Relaxed structures from a DFT study of an adlayer of atomic P on Si-terminated tetragonal MoSi2(112)

They can include metastable forms and reference structures, such as a clean host or a free molecule. Learned potentials proposed many of the starting structures, and made any amorphous part.

A slab (Mo24PSi60), relaxed in rev-vdW-DF2 with the first 48 atoms held:
85
Lattice="12.8556 0 0 -3.222 9.6417 0 0 0 25" pbc="T T F"
Si 3.178 3.18 6
Si 9.606 3.18 6
Si -0.039 6.394 6
Si 6.389 6.394 6
Si 3.172 9.608 6
Si 9.6 9.608 6
Si 5.609 2.397 6.673
Si 12.036 2.397 6.673
Si 2.392 5.611 6.673
Si 8.82 5.611 6.673
Si -0.825 8.825 6.673
Si 5.603 8.825 6.673
Mo 1.581 1.583 7.321
Mo 8.009 1.583 7.321
Mo 4.793 4.797 7.321
Mo 11.22 4.797 7.321
Mo 1.576 8.011 7.321
Mo 8.004 8.011 7.321
Si 3.982 0.769 7.968
Si 10.41 0.769 7.968
Si 0.765 3.983 7.968
Si 7.193 3.983 7.968
Si 3.977 7.197 7.968
Si 10.404 7.197 7.968
Si 3.196 3.199 8.641
Si 9.624 3.199 8.641
Si -0.02 6.413 8.641
Si 6.407 6.413 8.641
Si 3.191 9.627 8.641
Si 9.619 9.627 8.641
Mo 5.597 2.385 9.289
Mo 12.024 2.385 9.289
Mo 2.38 5.599 9.289
Mo 8.808 5.599 9.289
Mo -0.836 8.813 9.289
Mo 5.591 8.813 9.289
Si 1.57 1.571 9.937
Si 7.997 1.571 9.937
Si 4.781 4.785 9.937
Si 11.209 4.785 9.937
Si 1.564 7.999 9.937
Si 7.992 7.999 9.937
Si 4 0.787 10.609
Si 10.428 0.787 10.609
Si 0.784 4.001 10.609
Si 7.212 4.001 10.609
Si 3.995 7.215 10.609
Si 10.423 7.215 10.609
Mo 3.192 3.19 11.276
Mo 9.615 3.195 11.271
Mo -0.015 6.402 11.323
Mo 6.397 6.403 11.256
Mo 3.177 9.616 11.267
Mo 9.604 9.622 11.256
Si 12.048 2.388 11.831
Si 5.603 8.833 11.844
Si 5.606 2.392 11.854
Si 2.384 5.612 11.919
Si 8.822 5.607 11.853
Si -0.821 8.829 11.857
Si 4.823 4.801 12.628
Si 1.562 1.599 12.706
Si 8.004 1.578 12.719
Si 11.201 4.813 12.724
Si 1.6 8.032 12.706
Si 7.977 8.012 12.713
Mo 4.017 0.809 13.17
Mo 10.437 0.802 13.17
Mo 0.807 3.997 13.199
Mo 7.223 4.029 13.178
Mo 4.032 7.236 13.16
Mo 10.413 7.252 13.157
Si 12.776 0.016 13.848
Si 3.201 3.162 13.872
Si 9.556 3.234 13.872
Si 6.357 6.406 13.857
Si -0.162 6.543 13.9
Si 3.184 9.597 13.865
Si 5.74 2.359 14.339
Si 11.885 2.609 14.28
Si 8.722 5.839 14.346
Si 5.635 8.88 14.327
Si -0.993 9.106 14.345
Si 2.744 5.476 14.439
P 0.76 5.306 15.471

A slab (Mo24PSi60), relaxed in rev-vdW-DF2 with the first 48 atoms held:
85
Lattice="12.8556 0 0 -3.222 9.6417 0 0 0 25" pbc="T T F"
Si 3.178 3.18 6
Si 9.606 3.18 6
Si -0.039 6.394 6
Si 6.389 6.394 6
Si 3.172 9.608 6
Si 9.6 9.608 6
Si 5.609 2.397 6.673
Si 12.036 2.397 6.673
Si 2.392 5.611 6.673
Si 8.82 5.611 6.673
Si -0.825 8.825 6.673
Si 5.603 8.825 6.673
Mo 1.581 1.583 7.321
Mo 8.009 1.583 7.321
Mo 4.793 4.797 7.321
Mo 11.22 4.797 7.321
Mo 1.576 8.011 7.321
Mo 8.004 8.011 7.321
Si 3.982 0.769 7.968
Si 10.41 0.769 7.968
Si 0.765 3.983 7.968
Si 7.193 3.983 7.968
Si 3.977 7.197 7.968
Si 10.404 7.197 7.968
Si 3.196 3.199 8.641
Si 9.624 3.199 8.641
Si -0.02 6.413 8.641
Si 6.407 6.413 8.641
Si 3.191 9.627 8.641
Si 9.619 9.627 8.641
Mo 5.597 2.385 9.289
Mo 12.024 2.385 9.289
Mo 2.38 5.599 9.289
Mo 8.808 5.599 9.289
Mo -0.836 8.813 9.289
Mo 5.591 8.813 9.289
Si 1.57 1.571 9.937
Si 7.997 1.571 9.937
Si 4.781 4.785 9.937
Si 11.209 4.785 9.937
Si 1.564 7.999 9.937
Si 7.992 7.999 9.937
Si 4 0.787 10.609
Si 10.428 0.787 10.609
Si 0.784 4.001 10.609
Si 7.212 4.001 10.609
Si 3.995 7.215 10.609
Si 10.423 7.215 10.609
Mo 3.185 3.187 11.267
Mo 9.629 3.194 11.285
Mo -0.02 6.396 11.284
Mo 6.399 6.413 11.293
Mo 3.18 9.618 11.273
Mo 9.604 9.62 11.264
Si 5.601 2.4 11.854
Si 12.039 2.389 11.869
Si 2.383 5.616 11.862
Si 8.826 5.598 11.865
Si -0.843 8.829 11.854
Si 5.609 8.823 11.858
Si 11.25 4.766 12.595
Si 1.587 1.55 12.718
Si 7.991 1.567 12.69
Si 4.782 4.772 12.708
Si 1.599 8.008 12.685
Si 7.998 8.034 12.683
Mo -2.405 7.204 13.14
Mo 4.025 0.815 13.179
Mo 10.461 0.818 13.189
Mo 0.819 4.011 13.166
Mo 7.221 4.007 13.154
Mo 4.004 7.246 13.184
Si 3.207 3.144 13.865
Si 9.56 3.178 13.875
Si 0 6.337 13.914
Si 6.301 6.41 13.883
Si 9.655 9.515 13.883
Si 3.168 9.619 13.874
Si -0.457 2.191 14.349
Si 8.583 5.901 14.344
Si -0.534 8.68 14.323
Si 5.744 2.404 14.352
Si 2.65 5.482 14.353
Si 5.561 9.023 14.35
P 10.675 5.253 14.996

A slab (Mo24P3Si60), relaxed in rev-vdW-DF2 with the first 48 atoms held:
87
Lattice="12.8556 0 0 -3.222 9.6417 0 0 0 25" pbc="T T F"
Si 3.178 3.18 6
Si 9.606 3.18 6
Si -0.039 6.394 6
Si 6.389 6.394 6
Si 3.172 9.608 6
Si 9.6 9.608 6
Si 5.609 2.397 6.673
Si 12.036 2.397 6.673
Si 2.392 5.611 6.673
Si 8.82 5.611 6.673
Si -0.825 8.825 6.673
Si 5.603 8.825 6.673
Mo 1.581 1.583 7.321
Mo 8.009 1.583 7.321
Mo 4.793 4.797 7.321
Mo 11.22 4.797 7.321
Mo 1.576 8.011 7.321
Mo 8.004 8.011 7.321
Si 3.982 0.769 7.968
Si 10.41 0.769 7.968
Si 0.765 3.983 7.968
Si 7.193 3.983 7.968
Si 3.977 7.197 7.968
Si 10.404 7.197 7.968
Si 3.196 3.199 8.641
Si 9.624 3.199 8.641
Si -0.02 6.413 8.641
Si 6.407 6.413 8.641
Si 3.191 9.627 8.641
Si 9.619 9.627 8.641
Mo 5.597 2.385 9.289
Mo 12.024 2.385 9.289
Mo 2.38 5.599 9.289
Mo 8.808 5.599 9.289
Mo -0.836 8.813 9.289
Mo 5.591 8.813 9.289
Si 1.57 1.571 9.937
Si 7.997 1.571 9.937
Si 4.781 4.785 9.937
Si 11.209 4.785 9.937
Si 1.564 7.999 9.937
Si 7.992 7.999 9.937
Si 4 0.787 10.609
Si 10.428 0.787 10.609
Si 0.784 4.001 10.609
Si 7.212 4.001 10.609
Si 3.995 7.215 10.609
Si 10.423 7.215 10.609
Mo 3.188 3.195 11.263
Mo 9.624 3.189 11.325
Mo -0.021 6.403 11.325
Mo 6.399 6.409 11.263
Mo 3.19 9.617 11.325
Mo 9.61 9.623 11.263
Si 5.613 2.392 11.861
Si 12.025 2.402 11.905
Si 2.381 5.615 11.905
Si 8.824 5.606 11.861
Si -0.82 8.819 11.861
Si 5.592 8.829 11.906
Si 1.585 1.609 12.598
Si 4.796 4.823 12.598
Si 8.007 8.037 12.598
Si 8.024 1.592 12.717
Si 11.235 4.805 12.717
Si 1.59 8.019 12.717
Mo 3.986 0.829 13.169
Mo 10.459 0.773 13.185
Mo 0.815 3.987 13.185
Mo 7.197 4.043 13.169
Mo 4.026 7.201 13.185
Mo 10.408 7.257 13.169
Si 6.284 0.101 13.91
Si 3.154 3.182 13.862
Si 9.495 3.314 13.911
Si 6.366 6.397 13.862
Si -0.15 6.529 13.911
Si 9.577 9.61 13.862
Si -0.548 2.295 14.427
Si 5.505 2.608 14.362
Si 2.663 5.51 14.427
Si 8.716 5.822 14.362
Si 5.873 8.723 14.428
Si -0.929 9.036 14.363
P 10.364 2.048 15.495
P 0.719 5.262 15.495
P 3.929 8.476 15.495

A slab (Mo24P3Si60), relaxed in rev-vdW-DF2 with the first 48 atoms held:
87
Lattice="12.8556 0 0 -3.222 9.6417 0 0 0 25" pbc="T T F"
Si 3.178 3.18 6
Si 9.606 3.18 6
Si -0.039 6.394 6
Si 6.389 6.394 6
Si 3.172 9.608 6
Si 9.6 9.608 6
Si 5.609 2.397 6.673
Si 12.036 2.397 6.673
Si 2.392 5.611 6.673
Si 8.82 5.611 6.673
Si -0.825 8.825 6.673
Si 5.603 8.825 6.673
Mo 1.581 1.583 7.321
Mo 8.009 1.583 7.321
Mo 4.793 4.797 7.321
Mo 11.22 4.797 7.321
Mo 1.576 8.011 7.321
Mo 8.004 8.011 7.321
Si 3.982 0.769 7.968
Si 10.41 0.769 7.968
Si 0.765 3.983 7.968
Si 7.193 3.983 7.968
Si 3.977 7.197 7.968
Si 10.404 7.197 7.968
Si 3.196 3.199 8.641
Si 9.624 3.199 8.641
Si -0.02 6.413 8.641
Si 6.407 6.413 8.641
Si 3.191 9.627 8.641
Si 9.619 9.627 8.641
Mo 5.597 2.385 9.289
Mo 12.024 2.385 9.289
Mo 2.38 5.599 9.289
Mo 8.808 5.599 9.289
Mo -0.836 8.813 9.289
Mo 5.591 8.813 9.289
Si 1.57 1.571 9.937
Si 7.997 1.571 9.937
Si 4.781 4.785 9.937
Si 11.209 4.785 9.937
Si 1.564 7.999 9.937
Si 7.992 7.999 9.937
Si 4 0.787 10.609
Si 10.428 0.787 10.609
Si 0.784 4.001 10.609
Si 7.212 4.001 10.609
Si 3.995 7.215 10.609
Si 10.423 7.215 10.609
Mo 3.189 3.188 11.277
Mo 9.614 3.198 11.323
Mo -0.014 6.403 11.331
Mo 6.405 6.4 11.258
Mo 3.176 9.63 11.329
Mo 9.608 9.624 11.254
Si -0.817 8.83 11.84
Si 5.605 2.378 11.909
Si 12.036 2.4 11.86
Si 2.379 5.605 11.914
Si 8.823 5.599 11.905
Si 5.598 8.837 11.851
Si 1.586 1.598 12.649
Si 4.829 4.808 12.555
Si 8.007 8.016 12.591
Si 8.014 1.601 12.707
Si 11.221 4.817 12.717
Si 1.6 8.015 12.703
Mo 10.404 7.262 13.15
Mo 3.983 0.803 13.219
Mo 10.451 0.77 13.161
Mo 0.812 3.998 13.215
Mo 7.195 4.036 13.183
Mo 4.057 7.199 13.152
Si 9.753 3.077 13.914
Si 3.176 3.185 13.88
Si 6.398 6.372 13.863
Si -0.174 6.516 13.917
Si 3.29 9.465 13.919
Si 9.56 9.589 13.854
Si 5.803 8.72 14.338
Si -0.972 9.003 14.308
Si -0.625 2.262 14.362
Si 5.512 2.692 14.434
Si 8.732 5.901 14.45
Si 2.711 5.544 14.459
P 5.307 0.759 15.507
P 8.467 3.93 15.484
P 0.754 5.316 15.502

A slab (Mo24P3Si60), relaxed in rev-vdW-DF2 with the first 48 atoms held:
87
Lattice="12.8556 0 0 -3.222 9.6417 0 0 0 25" pbc="T T F"
Si 3.178 3.18 6
Si 9.606 3.18 6
Si -0.039 6.394 6
Si 6.389 6.394 6
Si 3.172 9.608 6
Si 9.6 9.608 6
Si 5.609 2.397 6.673
Si 12.036 2.397 6.673
Si 2.392 5.611 6.673
Si 8.82 5.611 6.673
Si -0.825 8.825 6.673
Si 5.603 8.825 6.673
Mo 1.581 1.583 7.321
Mo 8.009 1.583 7.321
Mo 4.793 4.797 7.321
Mo 11.22 4.797 7.321
Mo 1.576 8.011 7.321
Mo 8.004 8.011 7.321
Si 3.982 0.769 7.968
Si 10.41 0.769 7.968
Si 0.765 3.983 7.968
Si 7.193 3.983 7.968
Si 3.977 7.197 7.968
Si 10.404 7.197 7.968
Si 3.196 3.199 8.641
Si 9.624 3.199 8.641
Si -0.02 6.413 8.641
Si 6.407 6.413 8.641
Si 3.191 9.627 8.641
Si 9.619 9.627 8.641
Mo 5.597 2.385 9.289
Mo 12.024 2.385 9.289
Mo 2.38 5.599 9.289
Mo 8.808 5.599 9.289
Mo -0.836 8.813 9.289
Mo 5.591 8.813 9.289
Si 1.57 1.571 9.937
Si 7.997 1.571 9.937
Si 4.781 4.785 9.937
Si 11.209 4.785 9.937
Si 1.564 7.999 9.937
Si 7.992 7.999 9.937
Si 4 0.787 10.609
Si 10.428 0.787 10.609
Si 0.784 4.001 10.609
Si 7.212 4.001 10.609
Si 3.995 7.215 10.609
Si 10.423 7.215 10.609
Mo 3.189 3.195 11.28
Mo 9.615 3.201 11.272
Mo -0.021 6.395 11.308
Mo 6.416 6.406 11.32
Mo 3.176 9.62 11.257
Mo 9.616 9.617 11.318
Si 5.608 2.405 11.837
Si 12.041 2.388 11.84
Si 2.382 5.6 11.918
Si 8.809 5.611 11.915
Si -0.829 8.831 11.898
Si 5.604 8.828 11.852
Si 4.819 4.808 12.636
Si 11.235 4.82 12.613
Si 1.602 1.607 12.689
Si 7.987 1.594 12.658
Si 1.595 8.02 12.656
Si 8.004 8.018 12.702
Mo 4.026 0.817 13.148
Mo 3.987 7.243 13.149
Mo 10.406 0.823 13.161
Mo 0.795 3.974 13.211
Mo 7.22 3.993 13.21
Mo -2.412 7.217 13.182
Si 12.685 0.079 13.885
Si 3.205 3.17 13.876
Si 9.562 3.183 13.877
Si -0.108 6.492 13.921
Si 6.261 6.521 13.916
Si 3.153 9.598 13.855
Si 5.696 2.325 14.308
Si 11.892 2.574 14.307
Si 5.472 9.029 14.343
Si -0.583 8.831 14.423
Si 2.752 5.472 14.491
Si 9.122 5.513 14.459
P 0.774 5.221 15.509
P 7.169 5.306 15.511
P -2.513 8.52 15.494

A slab (Mo24P3Si60), relaxed in rev-vdW-DF2 with the first 48 atoms held:
87
Lattice="12.8556 0 0 -3.222 9.6417 0 0 0 25" pbc="T T F"
Si 3.178 3.18 6
Si 9.606 3.18 6
Si -0.039 6.394 6
Si 6.389 6.394 6
Si 3.172 9.608 6
Si 9.6 9.608 6
Si 5.609 2.397 6.673
Si 12.036 2.397 6.673
Si 2.392 5.611 6.673
Si 8.82 5.611 6.673
Si -0.825 8.825 6.673
Si 5.603 8.825 6.673
Mo 1.581 1.583 7.321
Mo 8.009 1.583 7.321
Mo 4.793 4.797 7.321
Mo 11.22 4.797 7.321
Mo 1.576 8.011 7.321
Mo 8.004 8.011 7.321
Si 3.982 0.769 7.968
Si 10.41 0.769 7.968
Si 0.765 3.983 7.968
Si 7.193 3.983 7.968
Si 3.977 7.197 7.968
Si 10.404 7.197 7.968
Si 3.196 3.199 8.641
Si 9.624 3.199 8.641
Si -0.02 6.413 8.641
Si 6.407 6.413 8.641
Si 3.191 9.627 8.641
Si 9.619 9.627 8.641
Mo 5.597 2.385 9.289
Mo 12.024 2.385 9.289
Mo 2.38 5.599 9.289
Mo 8.808 5.599 9.289
Mo -0.836 8.813 9.289
Mo 5.591 8.813 9.289
Si 1.57 1.571 9.937
Si 7.997 1.571 9.937
Si 4.781 4.785 9.937
Si 11.209 4.785 9.937
Si 1.564 7.999 9.937
Si 7.992 7.999 9.937
Si 4 0.787 10.609
Si 10.428 0.787 10.609
Si 0.784 4.001 10.609
Si 7.212 4.001 10.609
Si 3.995 7.215 10.609
Si 10.423 7.215 10.609
Mo 3.177 3.194 11.262
Mo 9.602 3.203 11.32
Mo -0.022 6.407 11.275
Mo 6.402 6.405 11.282
Mo 3.201 9.622 11.318
Mo 9.626 9.606 11.301
Si 5.609 2.404 11.841
Si 12.043 2.41 11.851
Si 2.392 5.606 11.855
Si 8.819 5.588 11.909
Si -0.828 8.824 11.907
Si 5.589 8.823 11.912
Si 1.605 8.02 12.637
Si 8.03 8.028 12.573
Si 1.584 1.574 12.706
Si 8.02 1.595 12.696
Si 4.788 4.812 12.663
Si 11.217 4.828 12.692
Mo 10.457 0.784 13.136
Mo 3.989 0.815 13.153
Mo 0.787 4.026 13.153
Mo 7.188 4.017 13.216
Mo 4.02 7.213 13.218
Mo 10.443 7.209 13.173
Si 12.752 0.045 13.918
Si 6.265 0.095 13.9
Si 9.699 3.056 13.914
Si 3.132 3.192 13.856
Si -0.026 6.38 13.864
Si 6.386 6.4 13.885
Si -0.709 2.4 14.333
Si 5.437 2.581 14.306
Si 2.464 5.558 14.348
Si 8.703 5.923 14.433
Si -0.512 8.675 14.457
Si 5.897 8.782 14.46
P 8.499 3.989 15.509
P -2.485 8.405 15.512
P 3.941 8.543 15.504

A slab (Mo24P6Si60), relaxed in rev-vdW-DF2 with the first 48 atoms held:
90
Lattice="12.8556 0 0 -3.222 9.6417 0 0 0 25" pbc="T T F"
Si 3.178 3.18 6
Si 9.606 3.18 6
Si -0.039 6.394 6
Si 6.389 6.394 6
Si 3.172 9.608 6
Si 9.6 9.608 6
Si 5.609 2.397 6.673
Si 12.036 2.397 6.673
Si 2.392 5.611 6.673
Si 8.82 5.611 6.673
Si -0.825 8.825 6.673
Si 5.603 8.825 6.673
Mo 1.581 1.583 7.321
Mo 8.009 1.583 7.321
Mo 4.793 4.797 7.321
Mo 11.22 4.797 7.321
Mo 1.576 8.011 7.321
Mo 8.004 8.011 7.321
Si 3.982 0.769 7.968
Si 10.41 0.769 7.968
Si 0.765 3.983 7.968
Si 7.193 3.983 7.968
Si 3.977 7.197 7.968
Si 10.404 7.197 7.968
Si 3.196 3.199 8.641
Si 9.624 3.199 8.641
Si -0.02 6.413 8.641
Si 6.407 6.413 8.641
Si 3.191 9.627 8.641
Si 9.619 9.627 8.641
Mo 5.597 2.385 9.289
Mo 12.024 2.385 9.289
Mo 2.38 5.599 9.289
Mo 8.808 5.599 9.289
Mo -0.836 8.813 9.289
Mo 5.591 8.813 9.289
Si 1.57 1.571 9.937
Si 7.997 1.571 9.937
Si 4.781 4.785 9.937
Si 11.209 4.785 9.937
Si 1.564 7.999 9.937
Si 7.992 7.999 9.937
Si 4 0.787 10.609
Si 10.428 0.787 10.609
Si 0.784 4.001 10.609
Si 7.212 4.001 10.609
Si 3.995 7.215 10.609
Si 10.423 7.215 10.609
Mo 3.197 3.196 11.297
Mo 9.625 3.196 11.297
Mo -0.02 6.41 11.297
Mo 6.408 6.41 11.297
Mo 3.191 9.624 11.297
Mo 9.619 9.624 11.297
Si 5.603 2.406 11.893
Si 12.031 2.406 11.893
Si 2.387 5.62 11.893
Si 8.815 5.62 11.893
Si -0.83 8.834 11.893
Si 5.598 8.834 11.893
Si 1.588 1.603 12.649
Si 8.015 1.603 12.648
Si 4.799 4.817 12.648
Si 11.227 4.817 12.649
Si 1.582 8.031 12.648
Si 8.01 8.031 12.648
Mo 4.007 0.796 13.177
Mo 10.434 0.796 13.177
Mo 0.79 4.01 13.177
Mo 7.218 4.01 13.177
Mo 4.001 7.223 13.177
Mo 10.429 7.223 13.178
Si 6.31 0.062 13.903
Si 12.738 0.063 13.902
Si 3.093 3.276 13.902
Si 9.521 3.275 13.903
Si -0.122 6.49 13.902
Si 6.305 6.49 13.902
Si -0.611 2.393 14.443
Si 5.817 2.393 14.443
Si 2.601 5.607 14.443
Si 9.029 5.607 14.443
Si -0.616 8.821 14.443
Si 5.812 8.821 14.442
P 3.92 2.022 15.535
P 10.348 2.022 15.535
P 0.704 5.236 15.535
P 7.131 5.236 15.535
P -2.512 8.451 15.535
P 3.915 8.45 15.535

A slab (Mo24P6Si60), relaxed in rev-vdW-DF2 with the first 48 atoms held:
90
Lattice="12.8556 0 0 -3.222 9.6417 0 0 0 25" pbc="T T F"
Si 3.178 3.18 6
Si 9.606 3.18 6
Si -0.039 6.394 6
Si 6.389 6.394 6
Si 3.172 9.608 6
Si 9.6 9.608 6
Si 5.609 2.397 6.673
Si 12.036 2.397 6.673
Si 2.392 5.611 6.673
Si 8.82 5.611 6.673
Si -0.825 8.825 6.673
Si 5.603 8.825 6.673
Mo 1.581 1.583 7.321
Mo 8.009 1.583 7.321
Mo 4.793 4.797 7.321
Mo 11.22 4.797 7.321
Mo 1.576 8.011 7.321
Mo 8.004 8.011 7.321
Si 3.982 0.769 7.968
Si 10.41 0.769 7.968
Si 0.765 3.983 7.968
Si 7.193 3.983 7.968
Si 3.977 7.197 7.968
Si 10.404 7.197 7.968
Si 3.196 3.199 8.641
Si 9.624 3.199 8.641
Si -0.02 6.413 8.641
Si 6.407 6.413 8.641
Si 3.191 9.627 8.641
Si 9.619 9.627 8.641
Mo 5.597 2.385 9.289
Mo 12.024 2.385 9.289
Mo 2.38 5.599 9.289
Mo 8.808 5.599 9.289
Mo -0.836 8.813 9.289
Mo 5.591 8.813 9.289
Si 1.57 1.571 9.937
Si 7.997 1.571 9.937
Si 4.781 4.785 9.937
Si 11.209 4.785 9.937
Si 1.564 7.999 9.937
Si 7.992 7.999 9.937
Si 4 0.787 10.609
Si 10.428 0.787 10.609
Si 0.784 4.001 10.609
Si 7.212 4.001 10.609
Si 3.995 7.215 10.609
Si 10.423 7.215 10.609
Mo 3.195 3.192 11.306
Mo 9.621 3.205 11.274
Mo -0.023 6.397 11.291
Mo 6.402 6.408 11.3
Mo 3.187 9.617 11.292
Mo 9.622 9.624 11.32
Si -0.802 2.401 11.865
Si 5.606 2.403 11.894
Si 2.378 5.617 11.893
Si 8.809 5.616 11.903
Si -0.833 8.828 11.921
Si 5.595 8.83 11.899
Si 1.59 1.585 12.646
Si 8.008 1.594 12.63
Si 4.823 4.817 12.646
Si 11.214 4.813 12.616
Si 1.595 8.028 12.631
Si 8.004 8.018 12.676
Mo 10.415 0.841 13.139
Mo 4.011 0.798 13.17
Mo 0.809 3.995 13.232
Mo 7.233 4.005 13.18
Mo 4.006 7.216 13.195
Mo 10.409 7.213 13.178
Si 6.301 0.052 13.916
Si 12.681 0.07 13.904
Si 3.123 3.237 13.894
Si 9.527 3.191 13.867
Si -0.151 6.462 13.883
Si 6.326 6.534 13.92
Si 5.851 2.373 14.427
Si 11.765 2.639 14.376
Si 9.055 5.54 14.472
Si 2.669 5.553 14.451
Si -0.521 8.742 14.456
Si 5.821 8.884 14.479
P 3.964 2.009 15.545
P 7.115 5.228 15.525
P 3.91 8.444 15.546
P -2.478 8.498 15.501
P 0.674 3.053 15.66
P 0.722 5.287 15.662

A slab (Mo24P6Si60), relaxed in rev-vdW-DF2 with the first 48 atoms held:
90
Lattice="12.8556 0 0 -3.222 9.6417 0 0 0 25" pbc="T T F"
Si 3.178 3.18 6
Si 9.606 3.18 6
Si -0.039 6.394 6
Si 6.389 6.394 6
Si 3.172 9.608 6
Si 9.6 9.608 6
Si 5.609 2.397 6.673
Si 12.036 2.397 6.673
Si 2.392 5.611 6.673
Si 8.82 5.611 6.673
Si -0.825 8.825 6.673
Si 5.603 8.825 6.673
Mo 1.581 1.583 7.321
Mo 8.009 1.583 7.321
Mo 4.793 4.797 7.321
Mo 11.22 4.797 7.321
Mo 1.576 8.011 7.321
Mo 8.004 8.011 7.321
Si 3.982 0.769 7.968
Si 10.41 0.769 7.968
Si 0.765 3.983 7.968
Si 7.193 3.983 7.968
Si 3.977 7.197 7.968
Si 10.404 7.197 7.968
Si 3.196 3.199 8.641
Si 9.624 3.199 8.641
Si -0.02 6.413 8.641
Si 6.407 6.413 8.641
Si 3.191 9.627 8.641
Si 9.619 9.627 8.641
Mo 5.597 2.385 9.289
Mo 12.024 2.385 9.289
Mo 2.38 5.599 9.289
Mo 8.808 5.599 9.289
Mo -0.836 8.813 9.289
Mo 5.591 8.813 9.289
Si 1.57 1.571 9.937
Si 7.997 1.571 9.937
Si 4.781 4.785 9.937
Si 11.209 4.785 9.937
Si 1.564 7.999 9.937
Si 7.992 7.999 9.937
Si 4 0.787 10.609
Si 10.428 0.787 10.609
Si 0.784 4.001 10.609
Si 7.212 4.001 10.609
Si 3.995 7.215 10.609
Si 10.423 7.215 10.609
Mo 3.196 3.2 11.318
Mo 9.616 3.189 11.292
Mo -0.03 6.421 11.282
Mo 6.403 6.401 11.308
Mo 3.198 9.62 11.304
Mo 9.616 9.624 11.294
Si 2.399 5.61 11.842
Si 5.596 2.412 11.897
Si 12.039 2.398 11.901
Si 8.807 5.624 11.9
Si 5.604 8.826 11.9
Si -0.826 8.801 11.956
Si 11.205 4.803 12.508
Si 8.015 1.601 12.649
Si 1.577 8.078 12.551
Si 1.593 1.59 12.661
Si 4.778 4.824 12.693
Si 8.028 8.034 12.667
Mo 0.76 4.067 13.139
Mo 3.999 0.793 13.184
Mo 10.445 0.8 13.184
Mo 7.224 4.002 13.178
Mo 3.991 7.222 13.188
Mo 10.443 7.193 13.198
Si 6.275 0.052 13.907
Si 12.762 0.093 13.9
Si 3.006 3.309 13.912
Si 9.524 3.275 13.889
Si 6.293 6.483 13.908
Si -0.435 6.023 14.204
Si 2.086 6.04 14.318
Si 5.796 2.406 14.415
Si 5.822 8.824 14.438
Si -0.565 2.439 14.474
Si 8.999 5.609 14.453
Si -0.434 8.745 14.634
P 10.365 2.033 15.522
P 3.909 2.113 15.529
P 7.104 5.215 15.535
P 3.916 8.431 15.512
P -2.478 8.476 15.503
P 0.649 7.045 15.85

A slab (Mo24P9Si60), relaxed in rev-vdW-DF2 with the first 48 atoms held:
93
Lattice="12.8556 0 0 -3.222 9.6417 0 0 0 25" pbc="T T F"
Si 3.178 3.18 6
Si 9.606 3.18 6
Si -0.039 6.394 6
Si 6.389 6.394 6
Si 3.172 9.608 6
Si 9.6 9.608 6
Si 5.609 2.397 6.673
Si 12.036 2.397 6.673
Si 2.392 5.611 6.673
Si 8.82 5.611 6.673
Si -0.825 8.825 6.673
Si 5.603 8.825 6.673
Mo 1.581 1.583 7.321
Mo 8.009 1.583 7.321
Mo 4.793 4.797 7.321
Mo 11.22 4.797 7.321
Mo 1.576 8.011 7.321
Mo 8.004 8.011 7.321
Si 3.982 0.769 7.968
Si 10.41 0.769 7.968
Si 0.765 3.983 7.968
Si 7.193 3.983 7.968
Si 3.977 7.197 7.968
Si 10.404 7.197 7.968
Si 3.196 3.199 8.641
Si 9.624 3.199 8.641
Si -0.02 6.413 8.641
Si 6.407 6.413 8.641
Si 3.191 9.627 8.641
Si 9.619 9.627 8.641
Mo 5.597 2.385 9.289
Mo 12.024 2.385 9.289
Mo 2.38 5.599 9.289
Mo 8.808 5.599 9.289
Mo -0.836 8.813 9.289
Mo 5.591 8.813 9.289
Si 1.57 1.571 9.937
Si 7.997 1.571 9.937
Si 4.781 4.785 9.937
Si 11.209 4.785 9.937
Si 1.564 7.999 9.937
Si 7.992 7.999 9.937
Si 4 0.787 10.609
Si 10.428 0.787 10.609
Si 0.784 4.001 10.609
Si 7.212 4.001 10.609
Si 3.995 7.215 10.609
Si 10.423 7.215 10.609
Mo 6.407 6.41 11.186
Mo 9.62 9.62 11.236
Mo 3.206 3.201 11.28
Mo 9.626 3.205 11.346
Mo 3.193 9.639 11.349
Mo -0.022 6.421 11.352
Si 12.035 2.367 11.889
Si 2.404 5.594 11.879
Si 5.615 8.777 11.888
Si 5.577 2.397 11.976
Si 8.751 5.614 12.005
Si -0.869 8.813 11.994
Si 1.605 1.574 12.426
Si 4.877 4.847 12.42
Si 8.04 8.014 12.414
Si 8.001 1.645 12.671
Si 11.196 4.852 12.675
Si 1.584 8.064 12.665
Mo 10.473 0.751 13.15
Mo 0.823 3.985 13.146
Mo 4.019 7.185 13.146
Mo 3.925 0.831 13.195
Mo 7.121 4.04 13.195
Mo 10.327 7.262 13.199
Si 9.869 3.077 14
Si 0.2 6.322 13.998
Si 3.492 9.522 14.007
Si 2.87 2.863 14.084
Si 9.152 9.155 14.301
Si -0.443 2.077 14.413
Si 2.714 5.317 14.408
Si 5.978 8.379 14.388
Si 5.52 2.716 14.579
Si 5.631 5.663 14.64
Si 8.602 5.959 14.588
Si -0.967 9.224 14.624
P 8.705 0.829 15.046
P -1.02 4.146 15.027
P 2.201 7.37 15.05
P 5.204 0.684 15.461
P 8.41 3.907 15.472
P -1.247 7.167 15.473
P 4.066 4.108 15.828
P 0.617 0.678 15.878
P 7.006 7.027 15.885
